Relaxed crystal structures

Pb6TeO6F6 (R-3), relaxed in r2SCAN:
{"group": "R-3", "cell": {"a": 10.634, "c": 9.901}, "sites": [["Pb", "18f", 0.0605, 0.2622, 0.672], ["Te", "3a", 0, 0, 0], ["F", "18f", 0.0413, 0.2161, 0.3975], ["O", "18f", 0.0607, 0.1745, 0.8908]]}

Sr6TeO6F6 (R-3), relaxed in r2SCAN:
{"group": "R-3", "cell": {"a": 10.322, "c": 9.975}, "sites": [["Sr", "18f", 0.0608, 0.2668, 0.6621], ["Te", "3a", 0, 0, 0], ["F", "18f", 0.0449, 0.2283, 0.4097], ["O", "18f", 0.0428, 0.1764, 0.8936]]}

Ba6WO6F6 (R-3), relaxed in r2SCAN:
{"group": "R-3", "cell": {"a": 10.847, "c": 10.596}, "sites": [["Ba", "18f", 0.0673, 0.2696, 0.6655], ["W", "3a", 0, 0, 0], ["F", "18f", 0.0518, 0.2323, 0.4132], ["O", "18f", 0.0387, 0.1662, 0.8988]]}

Hg6TeO6F6 (R-3), relaxed in r2SCAN:
{"group": "R-3", "cell": {"a": 9.967, "c": 9.43}, "sites": [["Hg", "18f", 0.0611, 0.273, 0.6606], ["Te", "3a", 0, 0, 0], ["F", "18f", 0.0436, 0.2182, 0.4008], ["O", "18f", 0.0223, 0.1756, 0.888]]}

Cd6TeO6F6 (R-3), relaxed in r2SCAN:
{"group": "R-3", "cell": {"a": 9.69, "c": 9.297}, "sites": [["Cd", "18f", 0.0593, 0.2698, 0.6604], ["Te", "3a", 0, 0, 0], ["F", "18f", 0.0415, 0.2207, 0.4032], ["O", "18f", 0.0343, 0.1846, 0.8885]]}

In6MoO12 (R-3), relaxed in r2SCAN:
{"group": "R-3", "cell": {"a": 5.418, "c": 27.443}, "sites": [["Mo", "3a", 0, 0, 0], ["In", "6c", 0, 0, 0.152], ["In", "6c", 0, 0, 0.2658], ["In", "6c", 0, 0, 0.4201], ["O", "18f", 0.2857, -0.0216, 0.0389], ["O", "18f", 0.3766, 0.3448, 0.1229]]}

In6MoO12 (R3), relaxed in r2SCAN:
{"group": "R3", "cell": {"a": 5.48, "c": 28.231}, "sites": [["Mo", "3a", 0, 0, 0.0047], ["In", "3a", 0, 0, 0.1501], ["In", "3a", 0, 0, 0.2635], ["In", "3a", 0, 0, 0.4029], ["In", "3a", 0, 0, 0.511], ["In", "3a", 0, 0, 0.7516], ["In", "3a", 0, 0, 0.9001], ["O", "9b", 0.3034, 0.0143, 0.0422], ["O", "9b", 0.026, 0.6505, 0.1231], ["O", "9b", 0.2901, -0.0047, 0.208], ["O", "9b", 0.3768, 0.2934, 0.296]]}
